Relaxed structures from a DFT study of the aqueous cleavage of the Si-Si bond of SiH2(OH)-SiH3 (a cluster model of silicon) by OH⁻; 3 further explicit waters

They can include metastable forms and fragments. Learned potentials proposed many of the starting structures.

The reactants' complex (13 H, 5 O and 2 Si atoms, charge -1, singlet), relaxed in B3LYP-D4 in a continuum of water:
20
pbc="F F F"
O -0.045 -0.58 -0.281
Si 0.759 -0.794 -1.662
Si 1.619 1.237 -2.505
O 0.066 -1.912 1.977
O -1.629 0.179 2.834
O -0.272 1.753 0.91
O -2.69 -0.685 0.138
H 0.1 -1.444 1.085
H -0.09 -1.388 -2.747
H 1.921 -1.733 -1.522
H 2.376 1.037 -3.775
H 2.551 1.886 -1.537
H 0.537 2.222 -2.79
H 0.963 -1.842 2.335
H -1.2 0.858 2.267
H -1.059 -0.609 2.685
H 0.609 2.023 1.207
H -0.13 0.883 0.421
H -1.726 -0.673 -0.115
H -2.659 -0.417 1.074

The products' complex (13 H, 5 O and 2 Si atoms, charge -1, singlet), relaxed in B3LYP-D4 in a continuum of water:
20
pbc="F F F"
O -0.678 0.224 -1.6
Si -0.896 1.633 -0.876
Si 2.16 -0.111 1.295
O 1.619 -0.455 -2.678
O -1.424 -1.952 -0.395
O -0.763 1.59 0.785
O -1.955 -0.627 1.918
H 3.46 -0.784 1.556
H 0.117 2.658 -1.269
H -2.249 2.198 -1.194
H 1.145 -1.139 0.975
H 2.328 0.82 0.154
H 1.763 0.64 2.51
H 0.754 -0.171 -2.243
H -1.116 -1.117 -0.888
H -0.622 -2.48 -0.266
H 2.31 -0.027 -2.152
H -1.222 0.844 1.243
H -2.916 -0.545 2.007
H -1.816 -1.197 1.116

An intermediate (13 H, 5 O and 2 Si atoms, charge -1, singlet), relaxed in B3LYP-D4 in a continuum of water:
20
pbc="F F F"
O -1.784 -0.64 1.433
Si -1.467 0.221 -0.17
Si -0.151 -1.562 -1.01
O 2.366 1.001 1.218
O -1.021 1.262 -1.636
O 0.631 -0.775 2.564
O 1.558 1.868 -1.35
H -2.204 -1.509 1.338
H -2.916 0.199 -0.546
H -0.907 1.329 0.652
H 1.311 -1.299 -0.861
H -0.364 -1.779 -2.475
H -0.394 -2.884 -0.355
H 1.709 0.383 1.608
H -1.264 0.877 -2.492
H 0.588 1.674 -1.51
H -0.292 -0.779 2.177
H 0.954 -1.681 2.452
H 1.629 2.834 -1.374
H 2.015 1.259 0.337

An intermediate (13 H, 5 O and 2 Si atoms, charge -1, singlet), relaxed in B3LYP-D4 in a continuum of water:
20
pbc="F F F"
O 0.859 -0.43 -1.6
Si 2.253 -0.752 -0.774
Si -0.425 2.368 -0.604
O 0.289 0.143 2.237
O 1.976 -1.323 0.742
O -2.064 -0.958 1.38
O -1.293 -2.045 -1.009
H 0.438 0.49 -1.389
H 2.966 -1.827 -1.494
H 3.067 0.489 -0.719
H -0.191 3.801 -1.07
H -1.93 2.477 -0.376
H -0.012 2.59 0.857
H -0.585 -0.24 1.967
H 1.388 -0.777 1.336
H -1.949 -1.963 -1.717
H -2.705 -0.255 1.196
H -1.837 -1.336 0.493
H -0.531 -1.485 -1.296
H 0.285 1.035 1.843
